Relaxed structures: Amm2 BaTiO3(100) on Cmc21 Cs2Se3(010)

4 cells of BaTiO3(100) on 1 of Cs2Se3(010), with [01-1] along [100]; the film is strained by +1.8% and −0.9% in the plane and +0.4% along its normal. The learned potential PET-MAD placed the film on the substrate, for up to three pairs of terminations. DFT then relaxed up to 6 Å on each side of the interface, with the rest of the substrate held and the rest of the film rigid, and the same atoms of each slab alone.

The interface (20 Ba, 16 Cs, 60 O, 24 Se and 20 Ti atoms), relaxed in r2SCAN+rVV10:
140
Lattice="7.9551 0 0 0 8.1684 0 0 0 56" pbc="T T F"
Cs 7.951 8.022 7.431
Cs 3.972 2.495 7.512
Se 2.09 5.371 8.362
Se 5.864 5.358 8.369
Se 3.981 6.748 8.806
Se 7.949 2.671 9.708
Se 1.896 1.301 10.2
Se 6.048 1.302 10.196
Cs 0.003 6.379 11.113
Cs 3.975 4.153 11.316
Cs 3.978 0.026 13.037
Cs 0 2.303 13.283
Se 1.877 5.374 14.093
Se 6.078 5.374 14.093
Se 0 6.747 14.619
Se 3.978 2.663 15.483
Se 2.101 1.29 16.009
Se 5.854 1.29 16.009
Cs 3.978 6.387 16.819
Cs 0 4.11 17.065
Cs 0 0.026 18.78
Cs 3.978 2.303 19.026
Se 2.101 5.374 19.836
Se 5.854 5.374 19.836
Se 3.978 6.747 20.362
Se 0 2.663 21.226
Se 1.877 1.29 21.752
Se 6.078 1.29 21.752
Cs 0 6.387 22.562
Cs 3.978 4.11 22.808
Cs 3.982 0.108 24.635
Cs 0.002 2.181 24.844
Se 1.893 5.352 25.447
Se 6.065 5.355 25.463
Se 0.006 6.652 26.087
Se 4.035 2.505 27.388
Se 2.115 1.213 27.898
Se 5.92 1.157 27.908
Cs 3.956 6.481 28.176
Cs 7.954 3.892 28.312
Ti 1.905 1.032 30.682
Ti 5.857 1.032 30.681
O 0.098 1.238 30.653
O 4.058 1.231 30.71
O 1.991 3.48 30.718
O 6.019 3.466 30.723
O 2.035 7.402 30.697
O 5.963 7.405 30.706
O 0.047 5.421 30.784
O 4.032 5.383 30.819
Ti 1.929 5.248 30.959
Ti 5.917 5.237 30.96
Ba 3.957 3.169 32.604
Ba 7.939 3.162 32.628
O 2.011 1.233 32.679
O 6.003 1.236 32.684
Ba 3.956 7.349 32.694
Ba 7.931 7.359 32.67
O 6.001 5.345 32.775
O 2.002 5.352 32.775
Ti 1.932 1.103 34.691
Ti 5.909 1.104 34.688
O 0.041 1.253 34.698
O 4.016 1.25 34.693
O 1.996 3.341 34.706
O 5.971 3.34 34.708
O 0.041 5.322 34.726
O 4.019 5.324 34.72
O 1.993 7.438 34.709
O 5.974 7.438 34.707
Ti 1.913 5.168 34.756
Ti 5.893 5.166 34.756
O 2.007 1.244 36.687
O 5.985 1.244 36.687
Ba 3.957 3.206 36.685
Ba 7.935 3.206 36.685
O 2.007 5.328 36.687
O 5.985 5.328 36.687
Ba 3.957 7.29 36.685
Ba 7.935 7.29 36.685
Ti 1.941 1.093 38.675
Ti 5.919 1.093 38.675
O 0.033 1.269 38.679
O 4.011 1.269 38.679
O 1.976 3.352 38.679
O 5.954 3.352 38.679
Ti 1.941 5.178 38.675
Ti 5.919 5.178 38.675
O 0.033 5.353 38.679
O 4.011 5.353 38.679
O 1.976 7.436 38.679
O 5.954 7.436 38.679
O 2.007 1.244 40.674
O 5.985 1.244 40.674
Ba 3.957 3.206 40.671
Ba 7.935 3.206 40.671
O 2.007 5.328 40.674
O 5.985 5.328 40.674
Ba 3.957 7.29 40.671
Ba 7.935 7.29 40.671
Ti 1.941 1.093 42.661
Ti 5.919 1.093 42.661
O 0.033 1.269 42.665
O 4.011 1.269 42.665
O 1.976 3.352 42.665
O 5.954 3.352 42.665
Ti 1.941 5.178 42.661
Ti 5.919 5.178 42.661
O 0.033 5.353 42.665
O 4.011 5.353 42.665
O 1.976 7.436 42.665
O 5.954 7.436 42.665
O 2.006 1.248 44.631
O 5.983 1.248 44.631
Ba 3.961 3.208 44.623
Ba 7.939 3.208 44.623
O 2.006 5.332 44.631
O 5.983 5.332 44.631
Ba 3.961 7.292 44.623
Ba 7.939 7.292 44.623
O 0.018 1.236 46.646
O 3.996 1.236 46.646
O 0.018 5.32 46.646
O 3.996 5.32 46.646
Ti 1.956 1.115 46.666
Ti 5.934 1.115 46.666
O 1.99 3.321 46.659
O 5.967 3.321 46.659
Ti 1.956 5.199 46.666
Ti 5.934 5.199 46.666
O 1.99 7.405 46.659
O 5.967 7.405 46.659
Ba 3.963 3.194 48.506
Ba 7.941 3.194 48.506
Ba 3.963 7.279 48.506
Ba 7.941 7.279 48.506
O 2.004 1.258 48.554
O 5.981 1.258 48.554
O 2.004 5.342 48.554
O 5.981 5.342 48.554

The slab of Cmc21 Cs2Se3(010) alone (16 Cs and 24 Se atoms), relaxed in r2SCAN+rVV10:
40
Lattice="7.9551 0 0 0 8.1684 0 0 0 34.56" pbc="T T F"
Cs 7.951 8.022 6.79
Cs 3.972 2.495 6.87
Se 2.09 5.371 7.72
Se 5.864 5.358 7.728
Se 3.981 6.748 8.165
Se 7.949 2.671 9.066
Se 1.896 1.301 9.559
Se 6.048 1.302 9.555
Cs 0.003 6.379 10.471
Cs 3.975 4.153 10.675
Cs 3.978 0.026 12.396
Cs 0 2.303 12.641
Se 1.877 5.374 13.452
Se 6.078 5.374 13.452
Se 0 6.747 13.977
Se 3.978 2.663 14.842
Se 2.101 1.29 15.367
Se 5.854 1.29 15.367
Cs 3.978 6.387 16.178
Cs 0 4.11 16.424
Cs 0 0.026 18.139
Cs 3.978 2.303 18.384
Se 2.101 5.374 19.195
Se 5.854 5.374 19.195
Se 3.978 6.747 19.72
Se 0 2.663 20.585
Se 1.877 1.29 21.11
Se 6.078 1.29 21.11
Cs 0 6.387 21.921
Cs 3.978 4.11 22.167
Cs 3.979 0.075 23.894
Cs 0.002 2.285 24.103
Se 1.891 5.384 24.973
Se 6.069 5.383 24.974
Se 0.002 6.768 25.462
Se 3.984 2.641 26.408
Se 2.092 1.258 26.858
Se 5.873 1.256 26.86
Cs 3.98 6.551 27.647
Cs 0.005 3.969 27.723

The strained slab of Amm2 BaTiO3(100) alone (20 Ba, 60 O and 20 Ti atoms), relaxed in r2SCAN+rVV10:
100
Lattice="7.9551 0 0 0 8.1684 0 0 0 32" pbc="T T F"
O 0.086 1.287 7.094
O 4.063 1.288 7.094
O 2.027 3.404 7.125
O 6.004 3.404 7.125
O 0.086 5.372 7.094
O 4.064 5.372 7.094
O 2.027 7.488 7.125
O 6.004 7.488 7.125
Ti 1.918 1.1 7.221
Ti 5.896 1.1 7.221
Ti 1.918 5.184 7.221
Ti 5.896 5.184 7.221
Ba 3.96 3.219 9.004
Ba 7.938 3.218 9.004
Ba 3.961 7.302 9.004
Ba 7.938 7.303 9.004
O 2.013 1.248 9.089
O 5.99 1.249 9.089
O 2.012 5.333 9.089
O 5.99 5.332 9.089
Ti 1.921 1.091 11.092
Ti 5.898 1.091 11.092
O 0.041 1.244 11.075
O 4.019 1.244 11.075
O 1.996 3.347 11.077
O 5.973 3.347 11.078
Ti 1.921 5.175 11.092
Ti 5.899 5.175 11.092
O 0.041 5.328 11.075
O 4.019 5.328 11.075
O 1.996 7.431 11.078
O 5.973 7.431 11.077
Ba 3.956 3.205 13.049
Ba 7.934 3.205 13.049
Ba 3.956 7.289 13.049
Ba 7.934 7.289 13.049
O 2.006 1.243 13.051
O 5.984 1.243 13.051
O 2.006 5.327 13.051
O 5.984 5.327 13.051
Ti 1.94 1.092 15.039
Ti 5.918 1.092 15.039
O 0.032 1.268 15.043
O 4.01 1.268 15.043
O 1.975 3.351 15.043
O 5.953 3.351 15.043
Ti 1.94 5.176 15.039
Ti 5.918 5.176 15.039
O 0.032 5.352 15.043
O 4.01 5.352 15.043
O 1.975 7.435 15.043
O 5.953 7.435 15.043
O 2.006 1.243 17.037
O 5.984 1.243 17.037
Ba 3.956 3.205 17.035
Ba 7.934 3.205 17.035
O 2.006 5.327 17.037
O 5.984 5.327 17.037
Ba 3.956 7.289 17.035
Ba 7.934 7.289 17.035
Ti 1.94 1.092 19.025
Ti 5.918 1.092 19.025
O 0.032 1.268 19.029
O 4.01 1.268 19.029
O 1.975 3.351 19.029
O 5.953 3.351 19.029
Ti 1.94 5.176 19.025
Ti 5.918 5.176 19.025
O 0.032 5.352 19.029
O 4.01 5.352 19.029
O 1.975 7.435 19.029
O 5.953 7.435 19.029
O 2.005 1.247 20.995
O 5.982 1.247 20.995
Ba 3.96 3.206 20.987
Ba 7.938 3.206 20.987
O 2.005 5.331 20.995
O 5.982 5.331 20.995
Ba 3.96 7.29 20.987
Ba 7.938 7.29 20.987
Ti 1.955 1.113 23.029
Ti 5.933 1.113 23.029
O 0.017 1.235 23.01
O 3.995 1.235 23.01
O 1.989 3.319 23.023
O 5.966 3.319 23.023
Ti 1.955 5.198 23.029
Ti 5.933 5.198 23.029
O 0.017 5.319 23.01
O 3.995 5.319 23.01
O 1.989 7.404 23.023
O 5.966 7.404 23.023
O 2.003 1.257 24.918
O 5.98 1.257 24.918
Ba 3.962 3.193 24.87
Ba 7.94 3.193 24.87
O 2.003 5.341 24.918
O 5.98 5.341 24.918
Ba 3.962 7.277 24.87
Ba 7.94 7.277 24.87

The interface (20 Ba, 16 Cs, 60 O, 24 Se and 20 Ti atoms), relaxed in r2SCAN+rVV10:
140
Lattice="7.9551 0 0 0 8.1684 0 0 0 56" pbc="T T F"
Cs 7.951 8.022 7.219
Cs 3.972 2.495 7.299
Se 2.09 5.371 8.149
Se 5.864 5.358 8.157
Se 3.981 6.748 8.594
Se 7.949 2.671 9.495
Se 1.896 1.301 9.988
Se 6.048 1.302 9.984
Cs 0.003 6.379 10.9
Cs 3.975 4.153 11.104
Cs 3.978 0.026 12.825
Cs 0 2.303 13.07
Se 1.877 5.374 13.881
Se 6.078 5.374 13.881
Se 0 6.747 14.406
Se 3.978 2.663 15.271
Se 2.101 1.29 15.796
Se 5.854 1.29 15.796
Cs 3.978 6.387 16.607
Cs 0 4.11 16.852
Cs 0 0.026 18.568
Cs 3.978 2.303 18.813
Se 2.101 5.374 19.624
Se 5.854 5.374 19.624
Se 3.978 6.747 20.149
Se 0 2.663 21.014
Se 1.877 1.29 21.539
Se 6.078 1.29 21.539
Cs 0 6.387 22.35
Cs 3.978 4.11 22.596
Cs 3.971 0.127 24.5
Cs 7.951 2.164 24.623
Se 1.869 5.358 25.282
Se 6.074 5.362 25.279
Se 7.95 6.721 25.869
Se 3.966 2.324 27.31
Se 2.006 1.008 27.643
Se 5.926 1.009 27.641
Cs 3.968 6.072 28.008
Cs 7.941 4.048 28.064
Ba 2.015 2.723 30.936
Ba 5.892 2.725 30.934
O 0 4.942 30.852
O 3.978 5.006 30.866
O 3.97 0.817 30.987
O 7.948 0.881 30.984
Ba 1.931 6.985 30.991
Ba 5.979 6.986 30.993
O 7.942 2.936 32.819
O 3.964 2.95 32.796
Ti 3.932 4.834 32.774
Ti 7.911 4.799 32.778
O 1.989 4.936 32.799
O 5.974 4.934 32.799
O 7.941 7.021 32.831
Ti 3.948 0.71 32.859
Ti 7.925 0.749 32.852
O 1.985 0.844 32.873
O 5.957 0.844 32.873
O 3.964 7.002 32.859
O 0 4.937 34.834
O 3.978 4.936 34.839
O 0.001 0.872 34.862
O 3.978 0.871 34.862
Ba 1.965 2.843 34.857
Ba 5.933 2.844 34.857
Ba 1.955 6.894 34.865
Ba 5.943 6.894 34.865
Ti 3.915 0.709 36.816
Ti 7.893 0.709 36.816
O 2.007 0.884 36.821
O 5.985 0.884 36.821
O 3.95 2.967 36.821
O 7.928 2.967 36.821
Ti 3.915 4.793 36.816
Ti 7.893 4.793 36.816
O 2.007 4.968 36.821
O 5.985 4.968 36.821
O 3.95 7.051 36.821
O 7.928 7.051 36.821
O 0.004 0.86 38.815
O 3.981 0.86 38.815
Ba 1.954 2.821 38.813
Ba 5.931 2.821 38.813
O 0.004 4.944 38.815
O 3.981 4.944 38.815
Ba 1.954 6.906 38.813
Ba 5.931 6.906 38.813
Ti 3.915 0.709 40.803
Ti 7.893 0.709 40.803
O 2.007 0.884 40.807
O 5.985 0.884 40.807
O 3.95 2.967 40.807
O 7.928 2.967 40.807
Ti 3.915 4.793 40.803
Ti 7.893 4.793 40.803
O 2.007 4.968 40.807
O 5.985 4.968 40.807
O 3.95 7.051 40.807
O 7.928 7.051 40.807
O 0.004 0.86 42.802
O 3.981 0.86 42.802
Ba 1.954 2.821 42.799
Ba 5.931 2.821 42.799
O 0.004 4.944 42.802
O 3.981 4.944 42.802
Ba 1.954 6.906 42.799
Ba 5.931 6.906 42.799
Ti 3.89 0.707 44.757
Ti 7.868 0.707 44.757
O 2.022 0.869 44.776
O 6 0.869 44.776
O 3.975 2.97 44.773
O 7.952 2.97 44.773
Ti 3.89 4.792 44.757
Ti 7.868 4.792 44.757
O 2.022 4.953 44.776
O 6 4.953 44.776
O 3.975 7.054 44.773
O 7.952 7.054 44.773
O 0.01 0.865 46.759
O 3.987 0.865 46.759
Ba 1.956 2.832 46.845
Ba 5.933 2.832 46.845
O 0.01 4.949 46.759
O 3.987 4.949 46.759
Ba 1.956 6.916 46.845
Ba 5.933 6.916 46.845
Ti 3.891 0.716 48.632
Ti 7.869 0.716 48.632
Ti 3.891 4.8 48.632
Ti 7.869 4.8 48.632
O 0.025 3.019 48.734
O 4.002 3.019 48.734
O 0.025 7.103 48.734
O 4.002 7.103 48.734
O 2.066 0.903 48.772
O 6.043 0.903 48.772
O 2.066 4.987 48.772
O 6.043 4.987 48.772

The strained slab of Amm2 BaTiO3(100) alone (20 Ba, 60 O and 20 Ti atoms), relaxed in r2SCAN+rVV10:
100
Lattice="7.9551 0 0 0 8.1684 0 0 0 32" pbc="T T F"
O 3.974 0.868 7.074
O 7.951 0.868 7.074
Ba 1.963 2.819 7.128
Ba 5.941 2.817 7.127
O 3.971 4.953 7.074
O 7.949 4.952 7.074
Ba 1.964 6.902 7.127
Ba 5.941 6.902 7.127
Ti 3.938 0.734 8.965
Ti 7.916 0.734 8.964
O 1.987 0.848 8.986
O 5.964 0.848 8.986
O 3.962 2.935 8.976
O 7.94 2.935 8.976
Ti 3.943 4.819 8.964
Ti 7.92 4.819 8.964
O 1.984 4.932 8.986
O 5.962 4.932 8.986
O 3.962 7.019 8.977
O 7.939 7.019 8.976
O -0.001 0.862 10.997
O 3.977 0.863 10.997
Ba 1.959 2.829 11.015
Ba 5.937 2.829 11.015
O 3.976 4.947 10.997
O 7.953 4.947 10.997
Ba 1.958 6.912 11.015
Ba 5.936 6.912 11.015
Ti 3.914 0.711 12.967
Ti 7.892 0.711 12.967
O 2.006 0.886 12.972
O 5.983 0.886 12.972
O 3.949 2.97 12.972
O 7.926 2.97 12.972
Ti 3.914 4.795 12.967
Ti 7.892 4.795 12.967
O 2.006 4.971 12.972
O 5.983 4.971 12.972
O 3.949 7.054 12.972
O 7.926 7.054 12.972
O 0.002 0.862 14.966
O 3.98 0.862 14.966
Ba 1.952 2.824 14.963
Ba 5.93 2.824 14.963
O 0.002 4.946 14.966
O 3.98 4.946 14.966
Ba 1.952 6.908 14.963
Ba 5.93 6.908 14.963
Ti 3.914 0.711 16.954
Ti 7.892 0.711 16.954
O 2.006 0.886 16.958
O 5.983 0.886 16.958
O 3.949 2.97 16.958
O 7.926 2.97 16.958
Ti 3.914 4.795 16.954
Ti 7.892 4.795 16.954
O 2.006 4.971 16.958
O 5.983 4.971 16.958
O 3.949 7.054 16.958
O 7.926 7.054 16.958
Ba 1.952 2.824 18.95
Ba 5.93 2.824 18.95
Ba 1.952 6.908 18.95
Ba 5.93 6.908 18.95
O 0.002 0.862 18.952
O 3.98 0.862 18.952
O 0.002 4.946 18.952
O 3.98 4.946 18.952
Ti 3.889 0.71 20.907
Ti 7.866 0.71 20.907
O 2.021 0.871 20.927
O 5.999 0.871 20.927
O 3.973 2.972 20.924
O 7.951 2.972 20.924
Ti 3.889 4.794 20.907
Ti 7.866 4.794 20.907
O 2.021 4.955 20.927
O 5.999 4.955 20.927
O 3.973 7.056 20.924
O 7.951 7.056 20.924
O 0.008 0.868 22.91
O 3.986 0.868 22.91
O 0.008 4.952 22.91
O 3.986 4.952 22.91
Ba 1.954 2.834 22.996
Ba 5.932 2.834 22.996
Ba 1.954 6.918 22.996
Ba 5.932 6.918 22.996
Ti 3.89 0.719 24.782
Ti 7.867 0.719 24.782
Ti 3.89 4.803 24.782
Ti 7.867 4.803 24.782
O 2.064 0.905 24.922
O 6.042 0.905 24.922
O 0.023 3.022 24.885
O 4.001 3.022 24.885
O 2.064 4.989 24.922
O 6.042 4.989 24.922
O 0.023 7.106 24.885
O 4.001 7.106 24.885
